Relaxed structures from a DFT study of Ta((CH3)3CN)(NH2) adsorbed on N-terminated ε-TaN(10-11)

They can include metastable forms and reference structures, such as a clean host or a free molecule. Learned potentials proposed many of the starting structures, and made any amorphous part.

A slab (C4H11N50Ta49), relaxed in rev-vdW-DF2 with the first 56 atoms held:
114
Lattice="10.7408 0 0 0 10.4199 0 0 0 27.5" pbc="T T F"
N 3.712 1.023 6
N 9.083 3.628 6
N 3.712 6.233 6
N 9.083 8.838 6
Ta 5.541 0 6.553
Ta 0.17 2.605 6.553
Ta 5.541 5.21 6.553
Ta 0.17 7.815 6.553
Ta 2.224 0 6.961
N 7.594 0.559 6.961
Ta 7.594 2.605 6.961
N 2.224 3.164 6.961
Ta 2.224 5.21 6.961
N 7.594 5.769 6.961
Ta 7.594 7.815 6.961
N 2.224 8.374 6.961
Ta 9.648 0 7.369
Ta 4.277 2.605 7.369
Ta 9.648 5.21 7.369
Ta 4.277 7.815 7.369
N 0.735 1.023 7.922
N 6.106 3.628 7.922
N 0.735 6.233 7.922
N 6.106 8.838 7.922
N 5.292 1.023 8.447
N 10.662 3.628 8.447
N 5.292 6.233 8.447
N 10.662 8.838 8.447
Ta 7.12 0 9
Ta 1.75 2.605 9
Ta 7.12 5.21 9
Ta 1.75 7.815 9
Ta 3.803 0 9.408
N 9.174 0.559 9.408
Ta 9.174 2.605 9.408
N 3.803 3.164 9.408
Ta 3.803 5.21 9.408
N 9.174 5.769 9.408
Ta 9.174 7.815 9.408
N 3.803 8.374 9.408
Ta 0.486 0 9.816
Ta 5.857 2.605 9.816
Ta 0.486 5.21 9.816
Ta 5.857 7.815 9.816
N 2.315 1.023 10.369
N 7.685 3.628 10.369
N 2.315 6.233 10.369
N 7.685 8.838 10.369
N 6.872 1.023 10.894
N 1.501 3.628 10.894
N 6.872 6.233 10.894
N 1.501 8.838 10.894
Ta 8.7 0 11.447
Ta 3.33 2.605 11.447
Ta 8.7 5.21 11.447
Ta 3.33 7.815 11.447
N 5.374 3.155 11.846
N 0.023 5.774 11.83
N 0.014 0.553 11.856
Ta 0.03 2.593 11.872
Ta 5.384 5.2 11.85
Ta 0.018 7.81 11.858
N 5.384 8.36 11.86
Ta 5.394 10.397 11.85
Ta 7.43 2.597 12.27
Ta 2.076 5.197 12.269
Ta 7.436 7.818 12.268
Ta 2.068 10.412 12.269
N 3.907 1.012 12.788
N 9.253 3.622 12.785
N 3.901 6.242 12.777
N 9.267 8.839 12.803
N 8.405 6.216 13.329
N 3.032 8.803 13.345
N 8.423 1.016 13.358
N 3.057 3.579 13.389
Ta 10.341 0.025 13.937
Ta 4.99 2.586 13.911
Ta 10.287 5.235 13.855
Ta 4.975 7.796 13.938
N 1.642 0.57 14.328
Ta 1.508 2.563 14.294
N 6.999 3.17 14.345
Ta 6.863 5.187 14.264
N 1.603 5.768 14.262
Ta 1.49 7.814 14.322
N 7.006 8.389 14.323
Ta 6.878 10.403 14.272
Ta 3.732 0.015 14.589
Ta 9.097 2.686 14.601
Ta 9.108 7.84 14.605
Ta 3.685 5.199 14.726
N 5.384 0.961 15.158
N 5.387 6.162 15.161
N 10.738 8.838 15.157
N 0.045 3.666 15.323
Ta 0.936 5.252 16.25
N 2.836 4.602 16.481
H 4.772 2.683 17.002
H 5.48 4.308 17.231
C 4.782 3.569 17.654
H 2.374 2.241 17.752
C 3.381 4.169 17.805
N 10.681 5.782 17.895
H 9.667 5.915 17.866
H 4.119 6.172 18.23
C 2.446 3.116 18.418
H 5.161 3.262 18.642
H 1.431 3.516 18.574
C 3.477 5.415 18.704
H 0.295 6.218 18.747
H 2.488 5.863 18.881
H 2.832 2.776 19.391
H 3.906 5.148 19.682

A slab (C4H11N50Ta49), relaxed in rev-vdW-DF2 with the first 56 atoms held:
114
Lattice="10.7408 0 0 0 10.4199 0 0 0 27.5" pbc="T T F"
N 3.712 1.023 6
N 9.083 3.628 6
N 3.712 6.233 6
N 9.083 8.838 6
Ta 5.541 0 6.553
Ta 0.17 2.605 6.553
Ta 5.541 5.21 6.553
Ta 0.17 7.815 6.553
Ta 2.224 0 6.961
N 7.594 0.559 6.961
Ta 7.594 2.605 6.961
N 2.224 3.164 6.961
Ta 2.224 5.21 6.961
N 7.594 5.769 6.961
Ta 7.594 7.815 6.961
N 2.224 8.374 6.961
Ta 9.648 0 7.369
Ta 4.277 2.605 7.369
Ta 9.648 5.21 7.369
Ta 4.277 7.815 7.369
N 0.735 1.023 7.922
N 6.106 3.628 7.922
N 0.735 6.233 7.922
N 6.106 8.838 7.922
N 5.292 1.023 8.447
N 10.662 3.628 8.447
N 5.292 6.233 8.447
N 10.662 8.838 8.447
Ta 7.12 0 9
Ta 1.75 2.605 9
Ta 7.12 5.21 9
Ta 1.75 7.815 9
Ta 3.803 0 9.408
N 9.174 0.559 9.408
Ta 9.174 2.605 9.408
N 3.803 3.164 9.408
Ta 3.803 5.21 9.408
N 9.174 5.769 9.408
Ta 9.174 7.815 9.408
N 3.803 8.374 9.408
Ta 0.486 0 9.816
Ta 5.857 2.605 9.816
Ta 0.486 5.21 9.816
Ta 5.857 7.815 9.816
N 2.315 1.023 10.369
N 7.685 3.628 10.369
N 2.315 6.233 10.369
N 7.685 8.838 10.369
N 6.872 1.023 10.894
N 1.501 3.628 10.894
N 6.872 6.233 10.894
N 1.501 8.838 10.894
Ta 8.7 0 11.447
Ta 3.33 2.605 11.447
Ta 8.7 5.21 11.447
Ta 3.33 7.815 11.447
Ta 0.021 2.592 11.85
Ta 0.011 7.807 11.837
N 5.385 8.387 11.815
Ta 5.383 0.001 11.854
N 0.02 0.552 11.86
N 5.386 3.165 11.864
Ta 5.386 5.208 11.867
N 0.006 5.769 11.854
Ta 2.092 0.017 12.278
Ta 7.439 2.61 12.265
Ta 2.067 5.202 12.258
Ta 7.44 7.802 12.264
N 3.9 1.036 12.817
N 9.27 3.624 12.789
N 3.891 6.231 12.807
N 9.285 8.831 12.795
N 8.422 1.004 13.333
N 3.037 8.819 13.322
N 3.052 3.595 13.357
N 8.383 6.183 13.358
Ta 10.373 -0.001 13.946
Ta 5 2.596 13.936
Ta 10.323 5.227 13.918
Ta 4.969 7.832 13.862
N 1.641 0.602 14.309
Ta 1.473 2.597 14.258
N 7.005 3.248 14.315
Ta 6.779 5.262 14.316
N 1.586 5.758 14.266
N 7.011 8.385 14.301
Ta 6.889 10.399 14.251
Ta 1.575 7.762 14.37
Ta 9.087 2.634 14.591
Ta 9.115 7.839 14.602
Ta 3.647 5.193 14.658
Ta 3.75 10.305 14.755
N 5.422 0.959 15.135
N 10.727 3.578 15.165
N 0.016 8.771 15.172
N 5.294 6.33 15.334
Ta 3.788 7.597 16.351
N 3.421 9.554 16.598
N 3.082 5.58 16.748
H 2.097 5.392 16.956
H 1.681 1.206 17.206
H 0.811 10.072 17.197
H 3.659 5.025 17.396
C 1.535 0.262 17.755
C 2.87 9.948 17.907
H 4.09 1.32 17.991
H 1.931 7.988 18.202
C 3.897 0.429 18.606
H 1.118 0.503 18.746
C 2.655 8.652 18.716
H 4.853 10.32 18.74
H 3.62 8.12 18.873
H 3.522 0.747 19.592
H 2.248 8.845 19.721

A slab (C4H11N50Ta49), relaxed in rev-vdW-DF2 with the first 56 atoms held:
114
Lattice="10.7408 0 0 0 10.4199 0 0 0 27.5" pbc="T T F"
N 3.712 1.023 6
N 9.083 3.628 6
N 3.712 6.233 6
N 9.083 8.838 6
Ta 5.541 0 6.553
Ta 0.17 2.605 6.553
Ta 5.541 5.21 6.553
Ta 0.17 7.815 6.553
Ta 2.224 0 6.961
N 7.594 0.559 6.961
Ta 7.594 2.605 6.961
N 2.224 3.164 6.961
Ta 2.224 5.21 6.961
N 7.594 5.769 6.961
Ta 7.594 7.815 6.961
N 2.224 8.374 6.961
Ta 9.648 0 7.369
Ta 4.277 2.605 7.369
Ta 9.648 5.21 7.369
Ta 4.277 7.815 7.369
N 0.735 1.023 7.922
N 6.106 3.628 7.922
N 0.735 6.233 7.922
N 6.106 8.838 7.922
N 5.292 1.023 8.447
N 10.662 3.628 8.447
N 5.292 6.233 8.447
N 10.662 8.838 8.447
Ta 7.12 0 9
Ta 1.75 2.605 9
Ta 7.12 5.21 9
Ta 1.75 7.815 9
Ta 3.803 0 9.408
N 9.174 0.559 9.408
Ta 9.174 2.605 9.408
N 3.803 3.164 9.408
Ta 3.803 5.21 9.408
N 9.174 5.769 9.408
Ta 9.174 7.815 9.408
N 3.803 8.374 9.408
Ta 0.486 0 9.816
Ta 5.857 2.605 9.816
Ta 0.486 5.21 9.816
Ta 5.857 7.815 9.816
N 2.315 1.023 10.369
N 7.685 3.628 10.369
N 2.315 6.233 10.369
N 7.685 8.838 10.369
N 6.872 1.023 10.894
N 1.501 3.628 10.894
N 6.872 6.233 10.894
N 1.501 8.838 10.894
Ta 8.7 0 11.447
Ta 3.33 2.605 11.447
Ta 8.7 5.21 11.447
Ta 3.33 7.815 11.447
N 0.015 0.572 11.815
Ta 5.391 5.197 11.85
Ta 5.382 10.412 11.837
Ta 0.012 2.606 11.854
N 5.391 3.157 11.86
N 0.015 5.77 11.864
Ta 0.016 7.813 11.867
N 5.377 8.374 11.854
Ta 7.463 2.622 12.278
Ta 2.068 5.215 12.265
Ta 7.437 7.807 12.258
Ta 2.07 10.407 12.264
N 3.914 1.016 12.794
N 9.271 3.641 12.818
N 3.9 6.229 12.789
N 9.261 8.836 12.807
N 8.407 1.004 13.322
N 3.052 3.61 13.334
N 8.422 6.2 13.357
N 3.012 8.788 13.358
Ta 10.339 0.017 13.862
Ta 5.003 2.605 13.946
Ta 10.37 5.201 13.936
Ta 4.953 7.832 13.918
N 1.641 0.571 14.301
Ta 1.519 2.584 14.251
N 7.011 3.207 14.309
Ta 6.843 5.202 14.258
N 1.634 5.853 14.315
Ta 1.408 7.866 14.316
N 6.956 8.363 14.266
Ta 6.944 10.368 14.369
Ta 3.745 0.024 14.602
Ta 3.716 5.239 14.591
Ta 9.017 7.798 14.657
Ta 9.121 2.49 14.755
N 0.051 3.564 15.135
N 5.387 0.956 15.173
N 5.356 6.183 15.165
N 10.664 8.935 15.334
Ta 9.157 10.201 16.35
N 8.792 1.738 16.599
N 8.451 8.184 16.748
H 7.466 7.999 16.957
H 6.191 2.312 17.171
H 7.097 3.846 17.215
H 9.028 7.631 17.397
C 6.921 2.898 17.748
C 8.236 2.13 17.907
H 9.503 3.888 18.017
H 7.244 0.193 18.177
C 9.278 2.999 18.625
C 7.982 0.834 18.702
H 6.495 3.134 18.737
H 10.217 2.444 18.77
H 8.932 0.274 18.86
H 8.898 3.324 19.606
H 7.577 1.029 19.706

A slab (C4H11N50Ta49), relaxed in rev-vdW-DF2 with the first 56 atoms held:
114
Lattice="10.7408 0 0 0 10.4199 0 0 0 27.5" pbc="T T F"
N 3.712 1.023 6
N 9.083 3.628 6
N 3.712 6.233 6
N 9.083 8.838 6
Ta 5.541 0 6.553
Ta 0.17 2.605 6.553
Ta 5.541 5.21 6.553
Ta 0.17 7.815 6.553
Ta 2.224 0 6.961
N 7.594 0.559 6.961
Ta 7.594 2.605 6.961
N 2.224 3.164 6.961
Ta 2.224 5.21 6.961
N 7.594 5.769 6.961
Ta 7.594 7.815 6.961
N 2.224 8.374 6.961
Ta 9.648 0 7.369
Ta 4.277 2.605 7.369
Ta 9.648 5.21 7.369
Ta 4.277 7.815 7.369
N 0.735 1.023 7.922
N 6.106 3.628 7.922
N 0.735 6.233 7.922
N 6.106 8.838 7.922
N 5.292 1.023 8.447
N 10.662 3.628 8.447
N 5.292 6.233 8.447
N 10.662 8.838 8.447
Ta 7.12 0 9
Ta 1.75 2.605 9
Ta 7.12 5.21 9
Ta 1.75 7.815 9
Ta 3.803 0 9.408
N 9.174 0.559 9.408
Ta 9.174 2.605 9.408
N 3.803 3.164 9.408
Ta 3.803 5.21 9.408
N 9.174 5.769 9.408
Ta 9.174 7.815 9.408
N 3.803 8.374 9.408
Ta 0.486 0 9.816
Ta 5.857 2.605 9.816
Ta 0.486 5.21 9.816
Ta 5.857 7.815 9.816
N 2.315 1.023 10.369
N 7.685 3.628 10.369
N 2.315 6.233 10.369
N 7.685 8.838 10.369
N 6.872 1.023 10.894
N 1.501 3.628 10.894
N 6.872 6.233 10.894
N 1.501 8.838 10.894
Ta 8.7 0 11.447
Ta 3.33 2.605 11.447
Ta 8.7 5.21 11.447
Ta 3.33 7.815 11.447
N 0.005 0.543 11.845
Ta 0.017 2.59 11.85
N 5.398 3.178 11.839
Ta 5.386 5.212 11.855
N 0.01 5.754 11.862
Ta 0.023 7.792 11.85
N 5.38 8.371 11.855
Ta 5.398 10.414 11.875
Ta 7.454 2.6 12.272
Ta 2.058 5.217 12.265
Ta 7.432 7.805 12.273
Ta 2.064 10.411 12.265
N 3.885 1.029 12.786
N 9.281 3.632 12.781
N 3.894 6.235 12.803
N 9.272 8.819 12.787
N 3.034 3.624 13.326
N 8.39 6.192 13.343
N 8.427 0.966 13.374
N 3.052 8.833 13.354
Ta 4.903 2.661 13.863
Ta 10.336 5.186 13.942
Ta 4.963 7.847 13.938
Ta 10.367 10.391 13.904
N 1.638 0.556 14.342
Ta 1.509 2.571 14.258
N 7.009 3.188 14.275
N 1.619 5.781 14.327
Ta 1.504 7.796 14.271
N 7.004 8.387 14.33
Ta 6.878 10.379 14.303
Ta 6.897 5.266 14.436
Ta 3.73 0.075 14.589
Ta 3.706 5.253 14.603
Ta 9.096 7.808 14.588
Ta 9.125 2.537 14.699
N 0.039 3.541 15.164
N 5.308 6.268 15.184
N 0.012 8.774 15.155
N 5.394 1.071 15.345
Ta 6.474 2.628 16.12
N 8.261 1.764 16.398
N 6.801 4.61 16.767
H 6.089 5.283 17.059
H 9.655 9.914 17.107
H 7.687 4.85 17.221
H 7.897 9.625 17.265
H 10.624 1.766 17.713
C 8.765 10.145 17.709
C 8.52 1.236 17.759
H 6.372 1.027 18.166
C 9.742 1.951 18.343
H 9.58 3.039 18.381
C 7.265 1.516 18.613
H 7.088 2.6 18.734
H 8.914 9.754 18.728
H 9.951 1.59 19.362
H 7.353 1.097 19.628

A slab (C4H11N50Ta49), relaxed in rev-vdW-DF2 with the first 56 atoms held:
114
Lattice="10.7408 0 0 0 10.4199 0 0 0 27.5" pbc="T T F"
N 3.712 1.023 6
N 9.083 3.628 6
N 3.712 6.233 6
N 9.083 8.838 6
Ta 5.541 0 6.553
Ta 0.17 2.605 6.553
Ta 5.541 5.21 6.553
Ta 0.17 7.815 6.553
Ta 2.224 0 6.961
N 7.594 0.559 6.961
Ta 7.594 2.605 6.961
N 2.224 3.164 6.961
Ta 2.224 5.21 6.961
N 7.594 5.769 6.961
Ta 7.594 7.815 6.961
N 2.224 8.374 6.961
Ta 9.648 0 7.369
Ta 4.277 2.605 7.369
Ta 9.648 5.21 7.369
Ta 4.277 7.815 7.369
N 0.735 1.023 7.922
N 6.106 3.628 7.922
N 0.735 6.233 7.922
N 6.106 8.838 7.922
N 5.292 1.023 8.447
N 10.662 3.628 8.447
N 5.292 6.233 8.447
N 10.662 8.838 8.447
Ta 7.12 0 9
Ta 1.75 2.605 9
Ta 7.12 5.21 9
Ta 1.75 7.815 9
Ta 3.803 0 9.408
N 9.174 0.559 9.408
Ta 9.174 2.605 9.408
N 3.803 3.164 9.408
Ta 3.803 5.21 9.408
N 9.174 5.769 9.408
Ta 9.174 7.815 9.408
N 3.803 8.374 9.408
Ta 0.486 0 9.816
Ta 5.857 2.605 9.816
Ta 0.486 5.21 9.816
Ta 5.857 7.815 9.816
N 2.315 1.023 10.369
N 7.685 3.628 10.369
N 2.315 6.233 10.369
N 7.685 8.838 10.369
N 6.872 1.023 10.894
N 1.501 3.628 10.894
N 6.872 6.233 10.894
N 1.501 8.838 10.894
Ta 8.7 0 11.447
Ta 3.33 2.605 11.447
Ta 8.7 5.21 11.447
Ta 3.33 7.815 11.447
Ta 0.011 2.597 11.837
N 5.385 3.177 11.815
Ta 0.021 7.802 11.85
N 0.006 0.559 11.854
Ta 5.383 5.211 11.854
N 0.02 5.762 11.86
N 5.386 8.375 11.864
Ta 5.386 10.418 11.867
Ta 7.44 2.592 12.264
Ta 2.092 5.227 12.278
Ta 7.439 7.82 12.265
Ta 2.067 10.412 12.258
N 3.891 1.021 12.807
N 9.285 3.621 12.795
N 3.9 6.246 12.818
N 9.27 8.834 12.789
N 3.037 3.609 13.322
N 8.422 6.214 13.334
N 8.382 0.973 13.358
N 3.052 8.805 13.356
Ta 10.323 0.017 13.918
Ta 4.968 2.622 13.862
Ta 10.373 5.209 13.946
Ta 5 7.806 13.936
Ta 6.778 0.052 14.316
N 1.586 0.548 14.265
N 7.011 3.175 14.301
Ta 6.889 5.189 14.251
N 1.641 5.811 14.31
Ta 1.473 7.807 14.258
N 7.005 8.458 14.315
Ta 1.575 2.553 14.369
Ta 9.115 2.629 14.602
Ta 9.087 7.844 14.591
Ta 3.647 10.402 14.657
Ta 3.75 5.095 14.756
N 5.421 6.169 15.135
N 0.016 3.561 15.173
N 10.727 8.788 15.165
N 5.293 1.121 15.334
Ta 3.785 2.386 16.35
N 3.423 4.344 16.601
N 3.079 0.369 16.747
H 2.094 0.183 16.955
H 0.821 4.936 17.172
H 1.743 6.461 17.217
H 3.656 10.235 17.396
C 1.557 5.514 17.749
C 2.865 4.734 17.909
H 4.143 6.483 18.036
H 1.862 2.801 18.158
C 3.91 5.591 18.636
C 2.598 3.434 18.694
H 1.134 5.754 18.738
H 4.845 5.029 18.777
H 3.544 2.869 18.856
H 3.531 5.909 19.62
H 2.185 3.623 19.697
